Relaxed structures from a DFT study of HCl adsorbed on hydroxylated monoclinic HfO2(-111), with 2.3 terminal OH, 2.3 bridging OH and 2.3 H2O per nm²

They can include metastable forms and reference structures, such as a clean host or a free molecule. Learned potentials proposed many of the starting structures, and made any amorphous part.

A slab (ClH25Hf36O84), relaxed in r2SCAN+rVV10 with the first 54 atoms held:
146
Lattice="11.8704 0 0 -4.9449 11.0328 0 0 0 28" pbc="T T F"
H 5.781 0.335 5.001
H 0.175 4.016 5.002
H 6.436 7.677 5
H 2.74 1.61 5.149
H 3.403 8.965 5.148
O 3.085 2.509 5.249
H 2.27 3.106 5.204
H 9.008 5.277 5.155
O -2.521 6.178 5.25
H 8.532 6.772 5.204
O 3.746 9.864 5.249
H 2.93 10.46 5.204
O 6.57 0.337 5.549
O 0.965 4.016 5.55
O 7.226 7.679 5.548
H 7.351 2.435 5.778
H 1.745 6.111 5.779
H -3.86 9.795 5.774
O 7.866 3.129 6.224
O 2.26 6.805 6.224
O -3.345 10.486 6.223
O 10.631 0.476 6.784
O 5.026 4.154 6.785
O -0.58 7.831 6.784
O 4.208 0.469 6.934
O -1.397 4.146 6.936
O 4.867 7.824 6.936
Hf 9.511 2.274 7.338
Hf 3.906 5.952 7.338
Hf -1.699 9.63 7.337
Hf 3.778 2.548 7.42
Hf -1.828 6.225 7.42
Hf 4.438 9.903 7.42
O 8.237 0.675 7.487
O 2.632 4.353 7.487
O -2.974 8.031 7.483
Hf 6.253 0.118 7.598
O 1.75 1.951 7.561
Hf 0.649 3.796 7.598
O 8.016 5.628 7.565
Hf 6.913 7.473 7.598
O 2.41 9.307 7.561
Hf 0.501 0.396 7.899
Hf 6.766 4.074 7.9
Hf 1.161 7.751 7.899
O 5.815 2.093 8.199
O 0.21 5.771 8.199
O 6.476 9.449 8.198
O -0.583 2.231 8.48
O 5.682 5.909 8.48
O 0.077 9.586 8.479
O 8.479 3.11 8.806
O 2.873 6.789 8.806
O -2.731 10.466 8.805
O 3.733 2.834 9.458
O -1.863 6.518 9.457
O 4.396 10.197 9.454
O 6.614 0.161 9.843
O 1.018 3.849 9.84
O 7.271 7.513 9.837
O 0.199 0.289 10.017
O 6.465 3.97 10.022
O 0.864 7.642 10.023
Hf -0.132 5.666 10.335
Hf 5.463 1.989 10.354
Hf 6.12 9.35 10.355
O 4.209 0.407 10.626
Hf -0.27 2.288 10.615
O -1.397 4.096 10.594
Hf 5.992 5.968 10.649
O 4.866 7.764 10.612
Hf 0.39 9.646 10.644
O 9.648 1.683 10.818
Hf 8.509 3.492 10.805
O 4.03 5.359 10.813
Hf 2.912 7.17 10.813
O -1.57 9.026 10.802
Hf -2.699 10.83 10.815
Hf 8.391 0.098 11.031
Hf 2.787 3.773 11.035
Hf -2.843 7.46 11.019
O 1.765 1.791 11.385
O 8.039 5.482 11.381
O 2.432 9.157 11.388
O 7.232 1.948 11.567
O 1.624 5.631 11.603
O -3.981 9.291 11.56
O 4.514 2.929 11.924
O -1.075 6.608 11.922
O 5.169 10.264 11.928
O -0.253 2.668 12.623
O 6.015 6.298 12.664
O 0.388 9.926 12.665
O 8.839 3.557 12.942
O 3.229 7.23 12.974
O -2.36 10.873 12.967
O -3.179 7.347 13.146
O 8.034 0.008 13.154
O 2.398 3.663 13.155
Hf 1.47 1.688 13.503
Hf 7.742 5.378 13.521
Hf 2.132 9.054 13.525
O 0.222 0.129 13.77
Hf 7.584 1.961 13.778
Hf 2.016 5.63 13.776
Hf -3.606 9.304 13.806
O 5.595 1.377 13.886
Hf 4.467 3.216 13.942
O 6.511 3.788 13.889
Hf -1.105 6.894 13.878
O 0.04 5.079 13.955
O 0.913 7.458 13.994
O 6.28 8.758 13.965
Hf 5.136 10.598 13.953
Hf -1.271 3.501 14.098
Hf 4.988 7.189 14.2
Hf -0.624 10.841 14.188
O 4.04 5.229 14.369
O 9.617 1.635 14.471
O -1.553 8.884 14.458
O 3.191 1.665 14.597
O -2.344 5.343 14.629
O 3.886 9.052 14.61
O 0.345 2.575 15.196
O 6.72 6.281 15.172
O 1.171 10.022 15.174
H 1.683 10.776 15.523
H 0.876 3.203 15.716
H 7.195 6.894 15.748
O 7.253 1.626 15.839
O -3.857 9.316 15.86
O 5.84 10.695 16.126
H 11.086 0.581 16.193
H 5.985 2.535 16.167
O 5.095 3.026 16.175
H 6.692 10.144 16.173
H 8.055 1.649 16.368
Cl 1.826 5.308 16.354
O 4.29 7.154 16.372
H -3.053 9.4 16.381
O 4.014 0.078 16.456
H 5.272 3.914 16.507
H 3.594 6.47 16.521
H 3.855 8.013 16.481
H 3.934 1.039 16.579
H -0.152 10.8 16.934
